Relaxed surfaces of BaAlGe (P-6m2)

Miller indices refer to the conventional cell with roughly a = 4.3 Å, c = 5.1 Å. A slab's termination, or an adsorbate's site, needn't be the most stable one. Unless it was free, the lattice is the bulk crystal's, which may come from another functional.

A (11-22) slab (18 Al, 18 Ba and 18 Ge atoms), relaxed in r2SCAN with the first 24 atoms held:
54
Lattice="6.7862 0 0 0 15.0775 0 0 0 30.8271" pbc="T T F"
Ba 1.203 0 12.909
Al 4.596 1.256 12.909
Ge 4.596 6.282 12.909
Ba 1.203 7.539 12.909
Al 4.596 8.795 12.909
Ge 4.596 13.821 12.909
Ge 3.2 2.513 14.579
Ba 6.593 3.769 14.579
Al 3.2 5.026 14.579
Ge 3.2 10.052 14.579
Ba 6.593 11.308 14.579
Al 3.2 12.565 14.579
Ba 5.198 0 16.248
Al 1.805 1.256 16.248
Ge 1.805 6.282 16.248
Ba 5.198 7.539 16.248
Al 1.805 8.795 16.248
Ge 1.805 13.821 16.248
Ge 0.409 2.513 17.918
Ba 3.802 3.769 17.918
Al 0.409 5.026 17.918
Ge 0.409 10.052 17.918
Ba 3.802 11.308 17.918
Al 0.409 12.565 17.918
Ba 5.646 11.288 7.858
Ge 2.302 10.064 8.162
Al 2.361 12.547 8.186
Ba 4.196 0.145 9.386
Ba 4.06 7.472 9.352
Al 0.724 8.771 9.627
Ge 0.637 13.827 9.598
Al 0.901 1.258 9.714
Ge 0.821 6.289 9.71
Ba 2.669 3.829 11.108
Ge 5.963 10.043 11.208
Al 5.97 12.573 11.216
Ge 6.061 2.502 11.273
Al 6.106 5.054 11.254
Ba 2.61 11.337 11.33
Ba 2.396 7.563 19.498
Al 5.682 1.288 19.573
Ge 5.829 6.271 19.619
Al 5.823 8.801 19.611
Ge 5.732 13.812 19.556
Ba 2.335 0.062 19.717
Ge 4.182 2.518 21.12
Al 4.105 12.567 21.112
Al 4.28 5.001 21.2
Ge 4.365 10.058 21.221
Ba 0.81 11.453 21.441
Ba 0.945 3.703 21.474
Al 2.646 8.777 22.641
Ge 2.703 6.296 22.667
Ba 6.146 7.519 22.969
